Relaxed surfaces of MoN3Re4 (P63/mmc)

Miller indices refer to the conventional cell with roughly a = 2.8 Å, c = 25.4 Å. A slab's termination, or an adsorbate's site, needn't be the most stable one. Unless it was free, the lattice is the bulk crystal's, which may come from another functional.

A (0001) slab (4 Mo, 12 N and 16 Re atoms), relaxed in r2SCAN:
32
Lattice="2.8356 0 0 0 4.9114 0 0 0 39.931" pbc="T T F"
N 0 0.095 7.622
Re 0 1.669 8.729
Re 1.418 4.052 8.65
Re 1.418 2.447 10.806
Re 0 4.909 10.76
N 1.418 4.086 12.109
N 0 1.62 12.236
Mo 1.418 2.5 13.636
Mo 0 4.868 13.62
N 1.418 0.817 15.05
N 0 3.264 15.121
Re 0 0.003 16.467
Re 1.418 2.44 16.476
Re 1.418 0.807 18.549
Re 0 3.273 18.55
N 1.418 2.45 19.95
N 0 4.905 19.981
Re 1.418 0.817 21.381
Re 0 3.262 21.382
Re 1.418 2.458 23.464
Re 0 4.896 23.455
N 1.418 0.809 24.81
N 0 3.273 24.881
Mo 0 0.044 26.295
Mo 1.418 2.413 26.311
N 1.418 4.075 27.695
N 0 1.631 27.822
Re 0 4.903 29.125
Re 1.418 2.453 29.171
Re 1.418 4.125 31.202
Re 0 1.596 31.281
N 1.418 2.551 32.309

A (0001) slab (2 Mo, 6 N and 8 Re atoms), relaxed in r2SCAN with the first 10 atoms held:
16
Lattice="2.8356 0 0 -1.4178 2.4557 0 0 0 38.5137" pbc="T T F"
N 0 1.637 12.169
Mo 0 0 13.628
N 1.418 0.819 15.087
Re 0 0 16.469
Re 1.418 0.819 18.548
N 0 0 19.966
Re 1.418 0.819 21.383
Re 0 0 23.462
N 1.418 0.819 24.844
Mo 0 0 26.303
N 0 0 7.488
Re 0 1.637 8.599
Re 0 0 10.775
N 0 1.637 27.759
Re 0 0 29.134
Re 0 1.637 31.162
